Relaxed structures: F-43m BAs(110) on Pmn21 Ag3PS4(100)

6 cells of BAs(110) on 2 of Ag3PS4(100), with [1-10] along [001]; the film is strained by −4.0% and −4.4% in the plane and +1.6% along its normal. The learned potential PET-MAD placed the film on the substrate, for up to three pairs of terminations. DFT then relaxed up to 6 Å on each side of the interface, with the rest of the substrate held and the rest of the film rigid, and the same atoms of each slab alone.

The interface (36 Ag, 84 As, 84 B, 12 P and 48 S atoms), relaxed in r2SCAN+rVV10:
264
Lattice="6.4887 0 0 0 13.7094 0 0 0 60.48" pbc="T T F"
S 2.306 4.721 6.905
S 2.306 11.575 6.905
Ag 2.639 2.482 7.519
Ag 2.639 9.336 7.519
S 5.258 5.432 8.237
S 5.258 12.287 8.237
P 3.236 5.496 8.527
P 3.236 12.351 8.527
S 2.385 0.536 8.786
S 2.385 7.39 8.786
Ag 6.286 0.552 9.205
Ag 6.286 7.407 9.205
S 2.688 4.559 10.31
S 2.688 11.413 10.31
Ag 3.548 2.122 10.369
Ag 3.548 8.976 10.369
Ag 0.139 4.883 10.478
Ag 0.139 11.738 10.478
S 5.987 2.406 10.793
S 5.987 9.261 10.793
P 0.167 1.339 12.446
S 2.207 1.321 12.446
Ag 3.223 5.852 12.446
S 5.789 6.331 12.446
P 0.167 8.193 12.446
S 2.207 8.176 12.446
Ag 3.223 12.707 12.446
S 5.789 13.186 12.446
S 6.021 2.363 14.121
Ag 0.337 4.81 14.133
S 6.021 9.218 14.121
Ag 0.337 11.664 14.133
Ag 3.581 2.045 14.538
S 2.776 4.492 14.55
Ag 3.581 8.9 14.538
S 2.776 11.346 14.55
S 2.545 0.523 16.225
Ag 6.468 1.003 16.225
P 3.411 5.516 16.225
S 5.451 5.534 16.225
S 2.545 7.378 16.225
Ag 6.468 7.857 16.225
P 3.411 12.371 16.225
S 5.451 12.388 16.225
Ag 3.581 2.045 17.912
S 2.776 4.492 17.9
Ag 3.581 8.9 17.912
S 2.776 11.346 17.9
S 6.021 2.363 18.328
Ag 0.337 4.81 18.317
S 6.021 9.218 18.328
Ag 0.337 11.664 18.317
P 0.167 1.339 20.004
S 2.207 1.321 20.004
Ag 3.223 5.852 20.004
S 5.789 6.331 20.004
P 0.167 8.193 20.004
S 2.207 8.176 20.004
Ag 3.223 12.707 20.004
S 5.789 13.186 20.004
S 6.021 2.363 21.679
Ag 0.337 4.81 21.69
S 6.021 9.218 21.679
Ag 0.337 11.664 21.69
Ag 3.581 2.045 22.095
S 2.776 4.492 22.107
Ag 3.581 8.9 22.095
S 2.776 11.346 22.107
Ag 0.212 7.249 23.301
S 5.419 12.653 23.657
P 3.434 5.393 23.833
S 2.698 7.32 23.831
P 3.39 12.461 23.764
S 2.536 0.632 23.863
S 5.458 5.145 23.923
Ag 6.459 1.264 23.966
S 5.988 8.89 25.127
Ag 0.281 11.295 25.268
S 2.696 4.434 25.526
S 2.783 11.49 25.482
Ag 3.408 9.062 25.565
Ag 3.499 1.957 25.888
S 6.033 2.343 26.193
Ag 0.317 4.87 26.223
Ag 2.958 6.513 27.003
P 6.273 8.442 27.095
S 6.136 12.86 27.325
Ag 3.601 13.123 27.328
S 5.528 6.521 27.547
P 0.188 1.093 27.739
S 1.755 8.572 27.671
S 5.059 9.777 28.041
S 2.186 1.338 28.125
S 5.483 1.848 29.276
Ag 6.2 11.382 29.47
Ag 0.473 6.593 29.62
As 0.846 4.161 30.779
As 4.04 4.255 30.781
As 4.108 8.677 30.805
As 4.059 13.187 30.81
B 5.632 0.793 30.904
As 0.812 8.699 31.018
As 0.733 13.233 30.955
B 2.431 0.508 31.227
B 5.701 9.898 31.17
B 5.704 5.243 31.304
B 2.419 5.236 31.374
B 2.505 9.659 31.375
As 5.643 1.957 32.631
As 2.414 1.953 32.67
B 0.782 3.125 32.703
B 4.031 3.159 32.658
B 4.027 12.29 32.723
As 2.412 6.58 32.817
As 5.646 6.567 32.797
B 0.778 7.722 32.849
B 4.024 7.76 32.756
As 2.418 11.102 32.764
As 5.648 11.104 32.781
B 0.777 12.273 32.781
B 5.652 0.885 34.427
As 0.786 4.245 34.44
As 4.028 4.232 34.438
As 4.033 13.407 34.443
B 2.414 0.878 34.463
B 2.414 5.417 34.498
B 5.643 5.416 34.491
As 4.031 8.841 34.478
As 0.782 8.853 34.505
B 2.41 10.008 34.502
B 5.645 10.011 34.502
As 0.789 13.415 34.464
As 2.408 1.984 36.187
As 5.652 1.984 36.187
B 0.786 3.159 36.187
B 4.03 3.159 36.187
As 2.408 6.554 36.187
As 5.652 6.554 36.187
B 0.786 7.729 36.187
B 4.03 7.729 36.187
As 2.408 11.124 36.187
As 5.652 11.124 36.187
B 0.786 12.298 36.187
B 4.03 12.298 36.187
B 2.408 0.874 37.905
B 5.652 0.874 37.905
As 0.786 4.269 37.904
As 4.03 4.269 37.904
B 2.408 5.444 37.905
B 5.652 5.444 37.905
As 0.786 8.839 37.904
As 4.03 8.839 37.904
B 2.408 10.014 37.905
B 5.652 10.014 37.905
As 0.786 13.409 37.904
As 4.03 13.409 37.904
As 2.408 1.984 39.622
As 5.652 1.984 39.622
B 0.786 3.159 39.623
B 4.03 3.159 39.623
As 2.408 6.554 39.622
As 5.652 6.554 39.622
B 0.786 7.729 39.623
B 4.03 7.729 39.623
As 2.408 11.124 39.622
As 5.652 11.124 39.622
B 0.786 12.298 39.623
B 4.03 12.298 39.623
B 2.408 0.874 41.341
B 5.652 0.874 41.341
As 0.786 4.269 41.34
As 4.03 4.269 41.34
B 2.408 5.444 41.341
B 5.652 5.444 41.341
As 0.786 8.839 41.34
As 4.03 8.839 41.34
B 2.408 10.014 41.341
B 5.652 10.014 41.341
As 0.786 13.409 41.34
As 4.03 13.409 41.34
As 2.408 1.984 43.058
As 5.652 1.984 43.058
B 0.786 3.159 43.058
B 4.03 3.159 43.058
As 2.408 6.554 43.058
As 5.652 6.554 43.058
B 0.786 7.729 43.058
B 4.03 7.729 43.058
As 2.408 11.124 43.058
As 5.652 11.124 43.058
B 0.786 12.298 43.058
B 4.03 12.298 43.058
B 2.408 0.874 44.776
B 5.652 0.874 44.776
As 0.786 4.269 44.775
As 4.03 4.269 44.775
B 2.408 5.444 44.776
B 5.652 5.444 44.776
As 0.786 8.839 44.775
As 4.03 8.839 44.775
B 2.408 10.014 44.776
B 5.652 10.014 44.776
As 0.786 13.409 44.775
As 4.03 13.409 44.775
As 2.408 1.984 46.493
As 5.652 1.984 46.493
B 0.786 3.159 46.494
B 4.03 3.159 46.494
As 2.408 6.554 46.493
As 5.652 6.554 46.493
B 0.786 7.729 46.494
B 4.03 7.729 46.494
As 2.408 11.124 46.493
As 5.652 11.124 46.493
B 0.786 12.298 46.494
B 4.03 12.298 46.494
B 2.408 0.874 48.212
B 5.652 0.874 48.212
As 0.786 4.269 48.211
As 4.03 4.269 48.211
B 2.408 5.444 48.212
B 5.652 5.444 48.212
As 0.786 8.839 48.211
As 4.03 8.839 48.211
B 2.408 10.014 48.212
B 5.652 10.014 48.212
As 0.786 13.409 48.211
As 4.03 13.409 48.211
As 2.412 1.977 49.937
As 5.656 1.977 49.937
B 0.789 3.158 49.907
B 4.034 3.158 49.907
As 2.412 6.547 49.937
As 5.656 6.547 49.937
B 0.789 7.727 49.907
B 4.034 7.727 49.907
As 2.412 11.117 49.937
As 5.656 11.117 49.937
B 0.789 12.297 49.907
B 4.034 12.297 49.907
As 0.788 4.26 51.639
As 4.033 4.26 51.639
As 0.788 8.83 51.639
As 4.033 8.83 51.639
As 0.788 13.399 51.639
As 4.033 13.399 51.639
B 2.411 0.865 51.679
B 5.655 0.865 51.679
B 2.411 5.435 51.679
B 5.655 5.435 51.679
B 2.411 10.005 51.679
B 5.655 10.005 51.679
B 0.786 2.843 53.02
B 4.031 2.843 53.02
B 0.786 7.413 53.02
B 4.031 7.413 53.02
B 0.786 11.982 53.02
B 4.031 11.982 53.02
As 2.409 1.844 53.598
As 5.653 1.844 53.598
As 2.409 6.414 53.598
As 5.653 6.414 53.598
As 2.409 10.984 53.598
As 5.653 10.984 53.598

The strained slab of F-43m BAs(110) alone (84 As and 84 B atoms), relaxed in r2SCAN+rVV10:
168
Lattice="6.4887 0 0 0 13.7094 0 0 0 35.84" pbc="T T F"
As 0.791 4.086 6.505
As 4.035 4.086 6.505
As 0.791 8.656 6.505
As 4.035 8.656 6.505
As 0.791 13.226 6.505
As 4.035 13.226 6.505
B 2.413 0.519 7.089
B 5.658 0.519 7.089
B 2.413 5.088 7.089
B 5.658 5.088 7.089
B 2.413 9.658 7.089
B 5.658 9.658 7.089
B 0.791 3.125 8.444
B 4.035 3.125 8.444
B 0.791 7.695 8.444
B 4.035 7.695 8.444
B 0.791 12.264 8.444
B 4.035 12.264 8.444
As 2.413 1.949 8.475
As 5.658 1.949 8.475
As 2.413 6.519 8.475
As 5.658 6.519 8.475
As 2.413 11.088 8.475
As 5.658 11.088 8.475
B 2.413 0.84 10.21
B 5.658 0.84 10.21
As 0.791 4.235 10.175
As 4.035 4.235 10.175
B 2.413 5.41 10.21
B 5.658 5.41 10.21
As 0.791 8.805 10.175
As 4.035 8.805 10.175
B 2.413 9.98 10.21
B 5.658 9.98 10.21
As 0.791 13.375 10.175
As 4.035 13.375 10.175
As 2.413 1.958 11.907
As 5.658 1.958 11.907
B 0.791 3.132 11.908
B 4.035 3.132 11.908
As 2.413 6.527 11.907
As 5.658 6.527 11.907
B 0.791 7.702 11.908
B 4.035 7.702 11.908
As 2.413 11.097 11.907
As 5.658 11.097 11.907
B 0.791 12.272 11.908
B 4.035 12.272 11.908
B 2.413 0.847 13.626
B 5.658 0.847 13.626
As 0.791 4.242 13.625
As 4.035 4.242 13.625
B 2.413 5.417 13.626
B 5.658 5.417 13.626
As 0.791 8.812 13.625
As 4.035 8.812 13.625
B 2.413 9.987 13.626
B 5.658 9.987 13.626
As 0.791 13.382 13.625
As 4.035 13.382 13.625
As 2.413 1.958 15.343
As 5.658 1.958 15.343
B 0.791 3.132 15.343
B 4.035 3.132 15.343
As 2.413 6.527 15.343
As 5.658 6.527 15.343
B 0.791 7.702 15.343
B 4.035 7.702 15.343
As 2.413 11.097 15.343
As 5.658 11.097 15.343
B 0.791 12.272 15.343
B 4.035 12.272 15.343
B 2.413 0.847 17.061
B 5.658 0.847 17.061
As 0.791 4.242 17.06
As 4.035 4.242 17.06
B 2.413 5.417 17.061
B 5.658 5.417 17.061
As 0.791 8.812 17.06
As 4.035 8.812 17.06
B 2.413 9.987 17.061
B 5.658 9.987 17.061
As 0.791 13.382 17.06
As 4.035 13.382 17.06
As 2.413 1.958 18.778
As 5.658 1.958 18.778
B 0.791 3.132 18.779
B 4.035 3.132 18.779
As 2.413 6.527 18.778
As 5.658 6.527 18.778
B 0.791 7.702 18.779
B 4.035 7.702 18.779
As 2.413 11.097 18.778
As 5.658 11.097 18.778
B 0.791 12.272 18.779
B 4.035 12.272 18.779
B 2.413 0.847 20.496
B 5.658 0.847 20.496
As 0.791 4.242 20.496
As 4.035 4.242 20.496
B 2.413 5.417 20.496
B 5.658 5.417 20.496
As 0.791 8.812 20.496
As 4.035 8.812 20.496
B 2.413 9.987 20.496
B 5.658 9.987 20.496
As 0.791 13.382 20.496
As 4.035 13.382 20.496
As 2.413 1.958 22.213
As 5.658 1.958 22.213
B 0.791 3.132 22.214
B 4.035 3.132 22.214
As 2.413 6.527 22.213
As 5.658 6.527 22.213
B 0.791 7.702 22.214
B 4.035 7.702 22.214
As 2.413 11.097 22.213
As 5.658 11.097 22.213
B 0.791 12.272 22.214
B 4.035 12.272 22.214
B 2.413 0.847 23.932
B 5.658 0.847 23.932
As 0.791 4.242 23.931
As 4.035 4.242 23.931
B 2.413 5.417 23.932
B 5.658 5.417 23.932
As 0.791 8.812 23.931
As 4.035 8.812 23.931
B 2.413 9.987 23.932
B 5.658 9.987 23.932
As 0.791 13.382 23.931
As 4.035 13.382 23.931
B 0.795 3.131 25.627
B 4.039 3.131 25.627
B 0.795 7.701 25.627
B 4.039 7.701 25.627
B 0.795 12.271 25.627
B 4.039 12.271 25.627
As 2.417 1.951 25.657
As 5.661 1.951 25.657
As 2.417 6.521 25.657
As 5.661 6.521 25.657
As 2.417 11.09 25.657
As 5.661 11.09 25.657
B 2.416 0.839 27.399
B 5.661 0.839 27.399
As 0.794 4.233 27.36
As 4.038 4.233 27.36
B 2.416 5.408 27.399
B 5.661 5.408 27.399
As 0.794 8.803 27.36
As 4.038 8.803 27.36
B 2.416 9.978 27.399
B 5.661 9.978 27.399
As 0.794 13.373 27.36
As 4.038 13.373 27.36
B 0.792 2.816 28.741
B 4.036 2.816 28.741
B 0.792 7.386 28.741
B 4.036 7.386 28.741
B 0.792 11.956 28.741
B 4.036 11.956 28.741
As 2.414 1.818 29.319
As 5.659 1.818 29.319
As 2.414 6.387 29.319
As 5.659 6.387 29.319
As 2.414 10.957 29.319
As 5.659 10.957 29.319
